Relaxed structures: P4/mmm NbIr(101) on Fddd TiGe2(001)

3 cells of NbIr(101) on 2 of TiGe2(001), with [10-1] along [110]; the film is strained by +3.8% and +1.1% in the plane and −2.3% along its normal. The learned potential PET-MAD placed the film on the substrate, for up to three pairs of terminations. DFT then relaxed up to 6 Å on each side of the interface, with the rest of the substrate held and the rest of the film rigid, and the same atoms of each slab alone.

The interface (24 Ge, 18 Ir, 18 Nb and 12 Ti atoms), relaxed in r2SCAN+rVV10:
72
Lattice="4.9729 0 0 -0.0858 8.6623 0 0 0 38.4" pbc="T T F"
Ge 2.481 1.595 7.03
Ge 4.94 2.739 7.036
Ge -0.048 5.926 7.03
Ge 2.41 7.07 7.036
Ti 2.443 4.328 7.195
Ti -0.086 8.659 7.195
Ti -0.043 4.33 9.218
Ti 2.401 8.661 9.218
Ge 4.912 1.434 9.274
Ge 2.506 2.889 9.275
Ge 2.382 5.765 9.274
Ge -0.024 7.22 9.275
Ge 1.263 0.734 11.412
Ti 3.708 2.166 11.431
Ge 1.179 3.595 11.411
Ge 3.706 5.066 11.412
Ti 1.179 6.497 11.431
Ge 3.622 7.927 11.411
Ge 3.707 0.701 13.593
Ti 1.208 2.16 13.591
Ge 3.682 3.625 13.595
Ge 1.188 5.029 13.595
Ti 3.655 6.499 13.601
Ge 1.149 7.955 13.604
Ge 2.459 1.453 15.78
Ge 4.938 2.856 15.772
Ti 2.447 4.329 15.798
Ge 4.914 5.803 15.765
Ge 2.395 7.201 15.781
Ti 4.85 8.659 15.8
Ti 0.011 4.333 17.867
Ti 2.46 8.652 17.934
Ge 0.02 1.431 18.068
Ge 2.454 2.996 18.104
Ge 2.474 5.684 18.101
Ge 4.891 7.243 18.06
Ir 3.336 1.464 20.041
Ir 3.293 7.286 20.085
Ir 3.437 4.377 20.164
Nb 0.884 5.829 20.219
Nb 0.929 0.023 20.281
Nb 0.906 2.908 20.253
Nb 4.116 0.049 22.391
Ir 1.653 1.496 22.421
Nb 4.082 2.937 22.415
Ir 1.598 4.381 22.415
Nb 4.06 5.822 22.417
Ir 1.596 7.261 22.424
Nb 2.442 0.059 24.678
Ir 4.914 1.503 24.678
Nb 2.414 2.947 24.678
Ir 4.886 4.39 24.678
Nb 2.385 5.834 24.678
Ir 4.857 7.278 24.678
Nb 0.684 0.059 26.919
Ir 3.156 1.503 26.919
Nb 0.655 2.947 26.919
Ir 3.127 4.39 26.919
Nb 0.626 5.834 26.919
Ir 3.099 7.278 26.919
Nb 3.865 0.075 29.125
Nb 3.837 2.963 29.125
Nb 3.808 5.85 29.125
Ir 1.423 1.508 29.26
Ir 1.394 4.396 29.26
Ir 1.366 7.283 29.26
Ir 3.666 1.511 31.331
Ir 3.637 4.399 31.331
Ir 3.608 7.286 31.331
Nb 1.199 0.068 31.448
Nb 1.171 2.955 31.448
Nb 1.142 5.843 31.448

The strained slab of P4/mmm NbIr(101) alone (18 Ir and 18 Nb atoms), relaxed in r2SCAN+rVV10:
36
Lattice="4.9729 0 0 -0.0858 8.6623 0 0 0 25.6" pbc="T T F"
Nb 1.806 0.039 7.119
Nb 1.778 2.928 7.12
Nb 1.75 5.815 7.119
Ir 4.343 1.472 7.299
Ir 4.315 4.359 7.299
Ir 4.286 7.247 7.299
Ir 1.573 1.482 9.339
Ir 1.544 4.369 9.339
Ir 1.515 7.257 9.339
Nb 4.095 0.023 9.473
Nb 4.066 2.91 9.473
Nb 4.038 5.798 9.473
Nb 2.353 0.049 11.675
Ir 4.825 1.493 11.675
Nb 2.325 2.937 11.675
Ir 4.797 4.38 11.675
Nb 2.296 5.824 11.675
Ir 4.768 7.268 11.675
Nb 0.595 0.049 13.915
Ir 3.067 1.493 13.915
Nb 0.566 2.937 13.915
Ir 3.038 4.38 13.915
Nb 0.537 5.824 13.915
Ir 3.01 7.268 13.915
Nb 3.777 0.065 16.121
Nb 3.748 2.953 16.121
Nb 3.719 5.84 16.121
Ir 1.334 1.498 16.257
Ir 1.305 4.386 16.257
Ir 1.277 7.273 16.257
Ir 3.577 1.501 18.328
Ir 3.548 4.388 18.328
Ir 3.519 7.276 18.328
Nb 1.11 0.057 18.445
Nb 1.082 2.945 18.445
Nb 1.053 5.832 18.445
